Relaxed structures: amorphous Ge32Se34Te34

A learned potential made each cell by melting and quenching, and DFT then relaxed it at 0 K.

A cell of the glass, with its volume free (Ge32Se34Te34), relaxed in r2SCAN+rVV10:
100
Lattice="14.7278 0 0 0 14.7278 0 0 0 14.7278" pbc="T T T"
Se 13.868 2.377 0.147
Te 3.11 12.074 0.236
Se 6.566 3.822 0.298
Se 0.268 8.908 0.728
Se 2.817 3.802 0.832
Se 10.766 3.826 0.756
Se 11.739 7.452 0.983
Se 7.924 6.665 1.329
Ge 4.816 2.716 1.489
Te 4.995 0.164 1.583
Se 10.422 12.102 1.674
Ge 10.084 5.887 1.767
Ge 8.074 9.062 2.098
Te 14.323 12.667 2.367
Ge 14.305 2.909 2.476
Te 8.554 1.19 2.667
Ge 14.465 10.077 2.75
Ge 2.094 12.054 2.792
Se 5.631 8.984 2.896
Ge 10.602 2.887 2.952
Te 14.551 5.441 2.954
Ge 9.335 13.486 3.296
Te 1.507 1.484 3.462
Se 12.54 1.677 3.585
Se 7.217 12.436 3.836
Te 5.41 3.253 3.926
Te 3.908 5.596 3.855
Te 12.581 8.77 3.936
Se 1.84 9.991 3.911
Te 10.102 5.095 4.28
Se 3.494 13.292 4.259
Te 9.043 8.553 4.702
Se 11.239 13.359 4.726
Ge 6.529 8.61 4.987
Ge 1.272 4.797 5.145
Ge 0.276 1.306 5.824
Te 5.572 6.094 6.075
Te 1.511 7.385 6.145
Ge 7.037 12.072 6.169
Ge 2.129 13.094 6.233
Te 14.338 13.48 6.25
Se 8.688 0.856 6.443
Te 13.142 10.003 6.431
Se 13.605 4.808 6.587
Se 5.78 10.122 6.694
Ge 10.164 13.767 6.775
Te 2.732 0.888 6.952
Ge 12.946 2.411 7.024
Se 9.027 11.799 7.386
Se 5.639 13.501 7.538
Ge 3.362 6.44 7.636
Te 11.796 7.893 7.588
Te 2.646 11.078 7.867
Ge 7.229 0.38 8.254
Se 2.641 4.26 8.312
Ge 0.223 4.608 8.544
Se 11.77 14.058 8.494
Se 5.998 2.383 8.567
Te 7.661 6.117 8.781
Te 10.318 3.142 9.07
Te 9.994 9.335 9.181
Te 0.279 10.999 9.176
Se 14.125 2.498 9.261
Se 4.036 7.976 9.356
Ge 7.808 3.623 9.547
Te 2.643 0.005 9.669
Ge 10.404 0.643 9.975
Te 14.625 6.656 10.065
Ge 12.051 5.617 10.168
Se 8.223 14.427 10.313
Ge 5.879 6.96 10.535
Te 0.445 13.516 10.574
Te 5.008 11.347 10.817
Ge 10.701 7.626 11.015
Te 7.682 10.902 11.147
Se 4.57 5.319 11.682
Se 8.077 3.424 11.88
Te 1.089 4.15 12.036
Te 11.932 0.484 12.067
Ge 7.151 8.512 12.064
Te 12.801 8.735 12.284
Se 2.13 9.503 12.286
Te 4.554 1.445 12.433
Se 11.882 4.775 12.503
Ge 5.907 3.655 12.748
Se 10.475 11.507 12.717
Se 9.047 7.285 12.752
Ge 4.237 10.324 13.074
Se 13.989 12.012 13.286
Ge 2.374 2.447 13.615
Ge 12.903 6.503 13.736
Te 0.795 6.09 13.924
Se 5.763 8.74 14.011
Ge 1.041 10.678 14.038
Te 10.087 0.72 14.067
Ge 12.181 10.536 14.272
Ge 9.473 12.888 14.338
Ge 6.801 0.395 14.377
Te 0.783 0.515 14.372
Se 7.126 12.672 14.497

A cell of the glass, with its volume free (Ge32Se34Te34), relaxed in r2SCAN+rVV10:
100
Lattice="14.6671 0 0 0 14.6671 0 0 0 14.6671" pbc="T T T"
Ge 0.142 9.38 0.036
Te 9.334 0.977 0.235
Ge 4.599 2.345 0.244
Te 12.496 7.817 0.21
Te 8.827 10.924 0.263
Te 1.804 7.178 0.533
Te 7.473 4.65 0.639
Ge 14.181 5.905 0.815
Te 2.118 2.125 0.883
Te 5.501 8.973 0.951
Se 13.506 1.572 1.381
Se 10.963 4.525 1.868
Te 10.75 11.972 1.88
Se 2.272 13.051 1.855
Ge 0.009 12.253 2.026
Ge 11.055 2 2.163
Ge 7.827 9.532 2.198
Te 6.273 1.994 2.293
Se 14.54 9.96 2.445
Se 9.698 7.919 2.51
Te 9.149 14.132 2.555
Te 3.666 9.213 2.94
Te 6.124 12.848 2.883
Ge 3.029 0.701 2.963
Se 14.494 5.308 3.088
Ge 3.756 11.796 3.408
Ge 13.887 0.862 3.56
Te 7.114 6.337 3.613
Ge 12.361 4.479 3.749
Te 4.486 5.595 3.739
Se 13.374 13.154 3.789
Te 4.571 2.891 4.3
Te 7.239 10.803 4.394
Se 1.297 1.163 4.608
Se 8.588 2.603 4.639
Ge 10.117 7.833 4.87
Te 12.408 2.286 5.186
Se 11.339 9.804 5.469
Te 10.396 13.663 5.605
Te 11.433 5.785 5.835
Se 7.932 7.865 5.789
Te 0.549 8.294 5.826
Te 2.718 12.351 5.772
Ge 8.795 1.017 6.398
Ge 8.709 4.39 6.389
Te 4.6 8.252 6.388
Te 6.236 0.337 6.518
Se 1.494 4.488 6.822
Ge 13.11 9.29 6.994
Ge 4.008 10.635 7.234
Te 5.712 4.744 7.516
Se 13.541 11.615 7.484
Ge 1.334 6.696 7.712
Ge 11.38 12.618 7.79
Se 6.245 11.131 7.935
Se 9.52 2.636 8.015
Te 0.685 0.906 8.258
Ge 3.386 7.803 8.646
Ge 6.131 13.394 8.569
Se 9.831 11.078 8.679
Se 11.643 0.091 8.79
Te 4.767 2.465 8.82
Ge 0.973 3.423 8.907
Se 12.406 8.073 8.93
Te 8.727 7.472 9.124
Se 2.643 10.033 9.108
Ge 14.281 6.676 9.434
Se 3.953 13.868 9.537
Ge 6.578 6.071 9.619
Se 13.644 4.404 9.845
Se 7.796 14.266 10.028
Ge 9.798 3.918 10.478
Te 2.925 3.616 10.628
Se 4.724 7.243 10.58
Ge 9.055 12.309 10.551
Ge 0.215 0.012 10.659
Se 14.553 12.331 10.795
Ge 11.328 0.28 11.133
Se 7.271 4.327 11.232
Ge 8.849 8.808 11.383
Se 7.514 10.781 11.443
Te 0.763 7.814 11.466
Se 9.611 1.766 11.764
Ge 4.227 14.136 11.9
Se 13.331 1.213 12.016
Se 10.986 9.356 12.112
Se 10.743 12.88 12.132
Ge 12.32 7.213 12.209
Se 1.917 0.143 12.504
Te 5.93 1.143 12.925
Ge 1.583 5.609 12.874
Te 10.708 5.05 12.963
Se 7.373 7.845 12.98
Ge 0.89 12.547 12.972
Ge 8.227 5.667 13.072
Te 2.657 10.653 13.37
Te 4.822 12.374 13.642
Se 14.149 4.424 13.663
Te 4.878 4.895 14.407
Se 13.731 12.695 14.495

A cell of the glass, with its volume free (Ge32Se34Te34), relaxed in r2SCAN+rVV10:
100
Lattice="14.6446 0 0 0 14.6446 0 0 0 14.6446" pbc="T T T"
Ge 7.538 3.903 0.129
Ge 13.476 2.544 0.205
Ge 9.921 1.55 0.576
Te 3.458 7.969 0.994
Ge 5.198 11.735 0.994
Te 9.246 6.221 1.128
Te 1.502 10.383 1.074
Te 5.863 14.202 1.105
Te 13.613 11.923 1.34
Se 1.261 14.586 1.48
Ge 2.37 2.014 1.571
Se 7.011 10.403 1.827
Se 11.83 1.331 1.95
Se 8.063 2.235 1.874
Te 0.546 4.037 1.876
Se 5.345 4.754 1.854
Ge 6.964 6.464 2.418
Ge 5.635 8.559 2.386
Te 10.687 8.231 2.509
Te 3.275 11.681 2.786
Te 10.377 12.475 3.071
Se 3.806 1.631 3.409
Te 11.316 3.828 3.465
Te 0.327 8.171 3.545
Ge 5.501 3.345 3.974
Ge 13.82 3.388 4.116
Se 4.637 8.998 4.502
Ge 11.66 10.551 4.498
Te 0.092 0.999 4.641
Te 3.5 5.31 4.615
Se 7.507 6.103 4.693
Te 11.028 6.375 4.791
Se 13.8 11.822 4.862
Ge 13.536 6.873 5.248
Ge 9.053 12.73 5.228
Ge 5.413 6.941 5.417
Te 6.682 11.679 5.406
Se 8.621 0.447 5.528
Ge 0.166 9.86 5.585
Se 14.429 4.772 5.974
Se 3.329 13.808 6.175
Se 11.636 1.028 6.621
Se 2.146 10.323 6.852
Te 10.627 11.495 6.921
Se 13.433 8.477 7.015
Ge 13.959 1.01 7.118
Te 2.518 6.385 7.095
Se 2.535 2.812 7.238
Se 9.049 3.931 7.16
Se 8.828 7.772 7.329
Se 5.869 2.042 7.473
Ge 7.528 0.318 7.619
Ge 1.927 12.576 7.624
Ge 3.813 0.902 7.715
Te 5.159 6.834 7.973
Te 6.754 12.481 8.019
Se 14.401 13.463 8.122
Ge 10.431 2.298 8.246
Ge 9.503 5.851 8.564
Te 0.431 2.789 8.732
Se 11.861 5.816 8.708
Ge 9.237 9.713 8.776
Se 8.978 0.85 9.462
Se 3.074 12.293 9.719
Te 12.033 3.486 9.935
Se 0.414 6.568 10.058
Te 3.53 0.099 10.2
Se 0.255 10.335 10.423
Te 6.771 9.633 10.48
Te 7.988 5.487 10.64
Te 11.309 9.066 10.601
Te 11.682 12.905 10.66
Ge 0.432 0.474 10.805
Te 3.882 4.392 10.771
Ge 13.873 8.336 11.215
Se 3.307 8.528 11.396
Te 8.494 11.65 11.432
Ge 2.333 6.372 11.464
Se 6.741 13.493 11.54
Te 12.313 0.769 11.579
Ge 8.048 7.789 11.933
Ge 13.673 11.74 11.896
Se 0.507 2.44 12.452
Te 6.847 2.29 12.643
Se 0.745 13.173 12.743
Ge 2.544 3.52 12.832
Ge 10.401 7.832 12.885
Te 10.028 3.353 13.255
Ge 4.571 8.699 13.4
Se 4.776 11.074 13.387
Se 1.753 5.652 13.649
Se 6.388 7.201 13.608
Ge 7.31 14.572 13.608
Te 14.128 8.224 13.892
Ge 12.842 10.506 13.927
Se 9.606 14.109 14.091
Te 12.192 4.847 14.185
Se 3.896 2.376 14.386
Te 10.337 10.059 14.477
Ge 13.996 14.378 14.505

A cell of the glass, with its volume free (Ge32Se34Te34), relaxed in r2SCAN+rVV10:
100
Lattice="14.8138 0 0 0 14.8138 0 0 0 14.8138" pbc="T T T"
Se 2.662 11.254 0.087
Se 14.154 12.967 0.078
Se 5.307 13.898 0.067
Te 2.712 1.879 0.169
Te 1.363 4.877 0.42
Ge 5.058 11.535 0.406
Te 9.818 13.692 0.388
Ge 9.367 1.589 0.648
Te 0.26 7.471 0.561
Se 9.494 5.825 1.021
Se 4.226 7.763 1.156
Ge 11.477 4.521 1.376
Te 8.388 9.684 1.464
Ge 3.077 14.176 1.497
Se 7.386 1.901 1.886
Se 11.194 2.275 2.042
Se 12.351 10.801 2.046
Ge 2.137 8.139 2.224
Ge 1.822 10.609 2.23
Ge 6.633 14.411 2.289
Ge 3.664 2.477 2.464
Se 5.037 4.423 2.634
Te 6.099 10.66 2.642
Te 12.569 7.843 2.693
Te 14.764 14.214 2.769
Ge 14.425 11.581 2.931
Se 12.855 5.286 3.141
Se 4.522 0.467 3.467
Ge 10.412 11.54 3.451
Se 3.206 11.865 3.731
Se 2.007 3.071 4.079
Te 6.468 7.475 4.065
Te 11.42 13.951 4.153
Ge 3.499 4.872 4.393
Te 2.092 7.075 4.648
Ge 10.872 8.022 4.791
Te 9.174 4.4 4.88
Se 14.622 10.76 5.173
Ge 8.691 6.917 5.259
Ge 1.599 12.296 5.488
Te 0.676 14.668 5.488
Se 8.209 0.977 5.785
Te 13.308 3.051 5.905
Te 11.012 10.432 5.891
Ge 9.735 13.946 6.076
Ge 11.277 4.657 6.358
Te 4.958 4.393 6.529
Ge 5.805 6.888 6.517
Se 12.007 6.92 6.566
Te 8.445 11.679 6.703
Se 2.909 11.855 7.402
Te 3.764 8.168 7.498
Se 7.925 7.254 7.553
Se 2.375 2.505 7.772
Te 6.406 13.814 7.944
Se 0.121 9.08 8.074
Ge 8.323 0.793 8.183
Te 10.745 14.699 8.383
Ge 13.339 3.323 8.51
Te 0.017 5.548 8.554
Ge 2.856 4.785 8.756
Te 10.922 4.164 8.914
Ge 1.268 11.033 8.879
Se 14.321 12.607 9.13
Te 5.111 9.449 9.61
Se 11.601 9.234 9.695
Te 7.848 2.771 9.78
Ge 1.697 1.779 9.892
Te 5.87 5.62 10.105
Ge 13.844 8.712 10.17
Ge 9.149 11.943 10.253
Te 13.935 1.652 10.374
Te 6.512 12.733 10.477
Te 2.839 14.408 10.619
Se 14.327 6.482 10.885
Se 8.352 9.702 10.932
Te 2.564 10.094 10.936
Te 5.608 1.576 11.034
Te 2.137 3.854 11.462
Ge 10.282 8.522 11.55
Ge 14.165 12.347 11.474
Ge 4.765 3.937 11.728
Ge 10.264 1.278 11.84
Se 9.587 6.25 11.777
Ge 5.349 7.65 11.779
Se 14.75 10.028 12.033
Se 11.856 12.497 11.974
Se 2.979 7.218 12.365
Te 8.594 13.787 12.61
Te 1.027 13.965 12.708
Se 6.183 10.634 13.332
Se 12.301 1.258 13.376
Se 8.98 2.687 13.426
Se 11.341 8.744 13.683
Ge 10.692 6.44 13.863
Ge 12.216 13.849 13.948
Se 5.384 4.607 13.955
Se 12.504 4.934 14.06
Te 7.027 8.346 14.129
Ge 3.534 6.077 14.378

A cell of the glass, with its volume free (Ge32Se34Te34), relaxed in r2SCAN+rVV10:
100
Lattice="14.7859 0 0 0 14.7859 0 0 0 14.7859" pbc="T T T"
Ge 5.212 12.453 0.351
Ge 0.835 14.782 0.402
Ge 1.638 11.72 0.489
Se 2.273 5.164 0.613
Se 1.503 9.361 0.909
Ge 3.452 3.158 1.023
Se 5.721 10.285 1.211
Se 13.382 0.121 1.572
Se 4.833 14.296 1.781
Se 14.07 4.054 1.95
Te 9.869 4.552 1.911
Te 8.931 8.134 1.896
Te 5.727 3.433 2.31
Te 13.021 8.014 2.424
Se 2.307 1.675 2.572
Ge 2.182 6.761 2.59
Se 4.632 7.234 2.601
Te 10.583 11.956 2.613
Ge 12.967 2.086 2.759
Te 1.924 12.858 2.869
Te 10.383 2.104 2.993
Ge 0.256 9.628 2.954
Ge 10.899 9.362 3.135
Te 14.115 12.024 3.188
Ge 0.913 3.281 3.52
Ge 5.812 13.814 3.905
Se 7.587 0.532 4.333
Se 6.997 11.769 4.324
Ge 4.675 4.383 4.519
Se 2.257 5.015 4.545
Te 4.227 10.029 4.515
Se 11.839 5.439 4.654
Te 5.421 6.806 4.983
Te 1.759 8.857 5.03
Te 10.885 12.962 5.122
Te 14.072 2.143 5.206
Se 8.061 4.27 5.347
Se 10.171 9.032 5.359
Se 4.125 14.161 5.531
Ge 8.314 13.368 5.567
Ge 0.497 14.303 5.978
Ge 11.645 7.312 6.115
Ge 10.233 4.486 6.165
Se 4.877 2.807 6.343
Ge 4.108 11.912 6.341
Se 13.761 8.038 6.799
Te 10.791 2.04 7.01
Ge 7.547 2.486 7.028
Te 1.73 11.677 7.384
Se 1.833 0.99 7.524
Ge 13.449 10.443 7.741
Se 10.259 6.282 7.753
Se 7.63 13.593 7.837
Se 13.48 13.941 7.778
Te 7.137 9.591 7.988
Ge 5.916 11.913 8.059
Te 3.437 8.101 8.283
Se 11.032 10.392 8.318
Ge 4.285 4.03 8.39
Te 5.6 6.285 8.62
Te 1.742 4.164 8.651
Ge 0.175 0.429 9.099
Se 7.571 3.983 9.13
Ge 11.444 2.323 9.536
Ge 2.11 6.496 9.769
Ge 2.281 12.26 9.884
Te 5.654 2.599 10.075
Se 13.761 2.219 10.168
Te 14.314 7.048 10.151
Ge 14.247 9.761 10.206
Te 4.853 12.664 10.296
Te 11.212 4.74 10.471
Ge 7.795 9.467 10.493
Se 9.245 7.579 10.588
Ge 11.205 11.006 10.562
Te 9.494 1.009 10.662
Se 1.293 14.176 10.935
Te 12.402 13.256 11.054
Se 1.58 10.331 11.173
Se 8.962 11.36 11.381
Se 12.503 9.537 11.909
Te 5.757 9.036 12.087
Te 2.913 6.288 12.241
Te 0.158 6.184 12.749
Ge 10.779 4.088 12.918
Ge 9.241 7.169 12.923
Ge 10.231 0.791 13.14
Te 0.87 2.023 13.289
Te 3.608 1.811 13.6
Te 11.415 13.293 13.601
Te 7.172 5.798 13.716
Se 11.349 6.333 13.67
Se 3.364 12.301 13.715
Se 7.089 12.736 13.699
Se 12.036 2.272 13.77
Ge 6.944 10.37 13.959
Se 14.627 12.625 14.117
Te 9.445 9.492 14.32
Te 7.955 1.431 14.389
Ge 8.805 3.866 14.39

A cell of the glass, with its volume free (Ge32Se34Te34), relaxed in r2SCAN+rVV10:
100
Lattice="14.7056 0 0 0 14.7056 0 0 0 14.7056" pbc="T T T"
Te 2.787 12.963 0.147
Ge 11.308 13.979 0.244
Se 9.694 3.536 0.329
Ge 10.323 10.434 0.526
Te 14.331 5.352 0.795
Se 12.485 9.498 0.824
Ge 1.944 1.45 0.857
Ge 6.601 9.574 0.932
Ge 1.904 3.969 1.053
Se 7.138 5.568 1.095
Ge 4.86 6.314 1.179
Te 6.158 12.077 1.303
Te 0.835 7.627 1.8
Te 13.331 13.355 1.767
Se 5.643 2.07 1.939
Se 9.698 14.68 1.878
Se 1.942 11.036 1.961
Ge 10.368 2.226 2.2
Se 12.668 2.661 2.644
Ge 6.793 3.932 2.816
Te 10.623 6.983 2.811
Te 9.821 11.206 2.981
Se 6.635 8.738 3.203
Se 3.679 14.469 3.27
Se 2.414 4.337 3.359
Ge 3.899 6.184 3.494
Ge 9.002 8.814 3.66
Ge 2.609 12.376 3.762
Ge 6.858 11.492 3.884
Te 8.878 3.048 4.148
Ge 13.139 0.942 4.508
Ge 11.784 4.479 4.646
Te 2.988 8.25 4.645
Te 13.47 9.983 4.596
Ge 12.306 7.693 4.747
Se 0.742 1.887 4.785
Te 5.839 5.148 4.891
Se 13.816 5.918 5.07
Se 4.387 11.496 5.232
Se 0.766 12.724 5.272
Ge 4.672 13.92 5.359
Te 7.267 14.274 5.449
Se 8.66 8.92 5.992
Te 10.974 12.894 6.026
Ge 1.257 0.162 6.278
Se 12.038 2.539 6.253
Ge 10.702 7.869 6.597
Ge 12.508 10.901 6.877
Se 3.508 0.274 7.153
Te 10.131 5.411 7.227
Te 2.462 5.934 7.54
Te 1.495 10.189 7.599
Se 7.266 12.814 7.64
Ge 13.687 2.923 7.981
Te 5.563 8.731 8.13
Ge 9.568 13.322 8.146
Te 6.464 2.473 8.293
Se 11.536 9.225 8.303
Te 14.401 0.445 8.373
Te 6.595 5.212 8.585
Te 14.312 11.911 8.556
Se 9.976 0.86 8.748
Ge 0.504 4.759 8.799
Se 13.646 6.599 9.2
Ge 11.574 5.357 9.428
Ge 4.139 5.234 9.472
Te 7.818 8.538 9.744
Se 12.235 3.141 9.917
Te 4.574 12.419 9.896
Se 10.293 12.072 10.003
Ge 8.095 1.48 10.113
Te 1.574 9.071 10.12
Te 3.599 2.825 10.239
Ge 4.129 8.668 10.324
Te 2.069 13.397 10.555
Te 8.004 11.185 10.671
Te 1.108 3.713 11.119
Te 10.214 6.482 11.294
Se 8.875 3.248 11.494
Se 4.221 6.601 11.454
Se 12.867 9.213 11.5
Se 7.031 14.518 11.539
Ge 14.209 7.066 11.81
Te 4.932 10.604 11.972
Ge 1.926 11.425 12.361
Se 14.09 12.277 12.705
Se 11.509 0.727 13.034
Te 12.218 5.787 13.154
Ge 9.486 1.897 13.338
Te 3.714 0.98 13.549
Ge 13.675 9.976 13.542
Se 10.281 12.229 13.717
Se 7.594 0.461 13.772
Se 0.098 1.263 13.885
Te 1.297 8.875 14.028
Ge 5.766 2.631 14.246
Te 8.638 8.723 14.252
Se 3.63 4.921 14.381
Ge 0.241 13.715 14.472
Se 4.772 8.404 14.684
